Relaxed surfaces of In5As3Se3 (Cm)

Miller indices refer to the conventional cell with roughly a = 7.3 Å, b = 12.6 Å, c = 7.3 Å, beta = 109.5°. A slab's termination, or an adsorbate's site, needn't be the most stable one. Unless it was free, the lattice is the bulk crystal's, which may come from another functional.

A (010) slab (6 As, 10 In and 6 Se atoms), relaxed in r2SCAN+rVV10:
22
Lattice="7.2474 0 0 -2.4576 6.8846 0 0 0 24.8475" pbc="T T F"
Se 2.139 0.98 6.57
As 5.036 4.265 6.846
In 2.784 3.198 7.562
In -2.302 6.733 7.723
In -1.18 3.343 9.11
Se 1.228 4.48 9.239
As 5.589 0.786 9.303
Se 2.389 0.877 11.175
In 7.068 0.146 11.347
As 4.866 4.389 11.293
In 2.401 3.51 11.406
In -1.222 3.51 13.442
In 3.444 0.146 13.501
As 1.243 4.389 13.554
Se 6.013 0.877 13.673
As 1.965 0.786 15.545
Se 4.852 4.48 15.609
In 2.443 3.343 15.737
In 1.322 6.733 17.125
In -0.84 3.198 17.286
As 1.412 4.265 18.001
Se 5.763 0.98 18.277

A (001) slab (12 As, 20 In and 12 Se atoms), relaxed in r2SCAN+rVV10 with the first 16 atoms held:
44
Lattice="7.2474 0 0 0 12.6283 0 0 0 28.1092" pbc="T T F"
As 1.252 2.097 11.412
As 4.876 4.217 11.412
As 4.876 8.411 11.412
As 1.252 10.532 11.412
Se 4.838 0 11.51
Se 1.214 6.314 11.51
In 1.104 1.995 14.055
In 4.728 4.319 14.055
In 4.728 8.309 14.055
In 1.104 10.633 14.055
As 6.812 0 14.683
Se 3.674 1.96 14.749
Se 0.05 4.354 14.749
As 3.189 6.314 14.683
Se 0.05 8.274 14.749
Se 3.674 10.668 14.749
As 0.998 0 7.736
In 0.333 4.293 7.713
As 5.891 6.314 7.699
In 0.333 8.335 7.713
Se 6.5 1.762 7.884
Se 2.809 4.048 7.888
Se 2.809 8.581 7.888
Se 6.5 10.866 7.884
In 2.309 0 10.288
In 6.062 6.314 10.391
In 6.078 2.079 10.54
In 2.461 4.216 10.472
In 2.461 8.412 10.472
In 6.078 10.549 10.54
In 7.131 0 17.321
In 3.451 6.314 17.269
In 3.609 2.179 17.388
In 0.018 4.056 17.411
In 0.018 8.572 17.411
In 3.609 10.449 17.388
Se 5.995 6.314 18.247
Se 2.368 0 18.273
As 5.971 2.087 18.521
As 2.407 4.225 18.491
As 2.407 8.404 18.491
As 5.971 10.541 18.521
In 4.758 4.141 20.316
In 4.758 8.487 20.316

A (101) slab (15 As, 25 In and 15 Se atoms), relaxed in r2SCAN+rVV10 with the first 11 atoms held:
55
Lattice="11.8989 0 0 0 12.6283 0 0 0 23.189" pbc="T T F"
As 4.686 0 11.363
In 8.765 6.314 11.598
In 3.067 1.995 11.741
In 8.859 2.091 11.697
Se 4.329 4.354 11.698
Se 4.329 8.274 11.698
In 8.859 10.537 11.697
In 3.067 10.633 11.741
Se 10.449 0 11.826
As 10.361 4.217 11.768
As 10.361 8.411 11.768
Se 4.076 0 6.716
As 10.541 0 7.188
As 4.664 4.158 7.24
As 4.664 8.47 7.24
Se 10.3 4.301 7.396
Se 10.3 8.328 7.396
In 3.26 2.095 7.88
In 3.386 6.314 7.925
In 3.26 10.533 7.88
In 9.264 2.087 7.983
In 9.264 10.541 7.983
As 7.653 6.314 9.263
In 11.831 0 9.518
In 11.719 4.258 9.534
In 11.719 8.37 9.534
Se 7.233 1.92 9.596
In 5.988 4.338 9.564
In 5.988 8.29 9.564
Se 7.233 10.708 9.596
As 1.41 2.152 9.686
Se 1.46 6.314 9.681
As 1.41 10.476 9.686
As 1.61 6.314 13.287
In 5.946 0 13.654
Se 1.31 1.941 13.773
Se 1.31 10.687 13.773
As 7.484 2.101 13.918
In 5.919 4.224 13.853
In 0.013 4.363 13.938
Se 7.505 6.314 13.945
In 0.013 8.266 13.938
In 5.919 8.405 13.853
As 7.484 10.528 13.918
In 3.192 6.314 15.288
In 3.252 2.276 15.382
In 3.252 10.352 15.382
In 9.53 1.929 15.668
In 9.53 10.7 15.668
Se 4.451 0 15.943
Se 10.442 4.288 15.998
Se 10.442 8.341 15.998
As 4.61 4.277 16.186
As 4.61 8.351 16.186
As 10.59 0 16.821

A (110) slab (6 As, 10 In and 6 Se atoms), relaxed in r2SCAN+rVV10 with the first 9 atoms held:
22
Lattice="7.2801 0 0 -1.2233 7.207 0 0 0 25.4232" pbc="T T F"
In 3.715 0.753 10.857
Se 1.145 1.34 11.311
In 1.223 3.88 11.964
Se 6.081 4.865 12.249
Se 5.025 0.762 13.175
In 4.875 3.265 13.953
As 2.442 4.141 14.257
As 1.007 0.183 14.823
In 2.28 6.688 14.964
Se 1.519 2.588 7.296
As 5.922 5.981 7.859
In 0.859 4.8 8.271
In -0.029 1.206 8.844
As 4.75 2.008 8.871
In 4.906 4.443 9.732
As 2.484 5.398 10.271
In 1.296 2.52 16
As 6.111 3.474 16.346
In 5.872 6.06 16.613
Se 3.456 6.649 17.45
In 4.435 2.031 17.62
Se 2.193 2.674 18.458

A (13-3) slab (15 As, 25 In and 15 Se atoms), relaxed in r2SCAN+rVV10 with the first 11 atoms held:
55
Lattice="12.5717 0 0 4.1041 11.8832 0 0 0 23.0843" pbc="T T F"
In 2.078 2.926 11.388
Se 4.146 10.49 11.44
In 10.349 3.08 11.497
As 8.016 4.22 11.537
As 12.564 10.443 11.526
As 8.365 10.455 11.534
Se 4.318 4.356 11.552
In 6.253 8.923 11.583
In 10.457 8.904 11.57
Se 12.554 4.559 11.697
In 14.657 8.842 11.692
Se 4.243 9.762 6.152
As 12.547 10.719 6.826
As 8.358 4.699 7.076
As 12.582 4.693 7.052
Se 8.43 10.425 7.222
Se 4.187 4.423 7.341
In 14.628 9.465 7.445
In 6.22 9.273 7.584
In 10.462 3.346 7.764
In 1.905 3.157 7.896
In 6.46 3.276 8.023
In 12.485 11.665 9.155
In 4.094 0.021 9.307
Se 10.47 7.545 9.309
In 12.561 5.951 9.394
As 6.304 7.432 9.435
As 14.637 7.576 9.378
As 1.741 1.164 9.456
Se 10.606 1.409 9.463
In 8.453 5.847 9.535
In 4.125 6.012 9.508
Se 6.308 1.422 9.74
Se 6.239 1.567 13.447
As 2.165 1.493 13.613
As 10.56 1.513 13.62
In 8.318 5.854 13.566
As 14.297 7.105 13.639
In 8.371 0.091 13.653
In 4.109 6.011 13.727
Se 10.596 7.297 13.661
Se 6.265 7.557 13.819
In 4.19 11.814 13.764
In 8.305 11.691 13.92
In 14.688 9.121 15.151
In 6.314 3.396 15.282
In 10.092 9.272 15.325
In 2.113 3.35 15.411
In 10.499 3.39 15.408
Se 12.485 10.436 15.81
Se 4.167 10.376 15.873
As 4.218 4.705 16.049
As 8.4 4.773 16.015
As 8.125 10.513 16.176
Se 12.597 4.221 16.548

A (22-1) slab (12 As, 20 In and 12 Se atoms), relaxed in r2SCAN+rVV10 with the first 16 atoms held:
44
Lattice="7.2801 0 0 1.1609 13.917 0 0 0 26.6243" pbc="T T F"
As 4.826 11.724 11.17
In 7.259 10.802 11.274
Se 7.409 8.209 11.652
Se 2.408 5.008 12.156
In 4.83 3.997 12.324
In 7.323 0.698 12.674
Se 4.752 1.423 12.831
As 1.189 12.027 13.235
As 3.391 8.397 13.389
In 3.606 10.975 13.389
In 5.888 7.825 13.819
As 6.049 5.222 14.28
In 1.203 4.3 14.383
Se 1.352 1.707 14.761
Se 4.792 12.424 15.265
In 7.214 11.413 15.433
As 7.009 7.539 7.28
As 2.19 4.163 7.734
In 6.49 10.021 7.911
In 2.009 6.686 8.23
Se 4.952 0.791 8.49
In 4.449 3.255 8.55
Se 1.24 11.425 8.949
In 3.811 10.512 9.062
In 5.974 7.101 9.677
Se 3.49 7.99 9.922
As 6.091 4.542 10.106
In 1.272 3.515 10.185
As 1.036 0.94 10.287
In 3.572 0.419 10.658
In 2.446 8.237 15.821
Se 7.097 8.834 15.928
As 4.765 2.068 16.13
As 2.484 5.576 16.333
In 4.925 4.595 16.631
In 7.044 1.067 16.824
In 4.384 11.3 17.627
As 8.057 12.502 17.711
In 0.967 4.496 18.102
Se 3.279 9.127 18.089
In 3.675 1.008 18.154
Se 6.062 5.518 18.757
Se 1.315 2.034 18.905
As 6.013 12.718 19.127
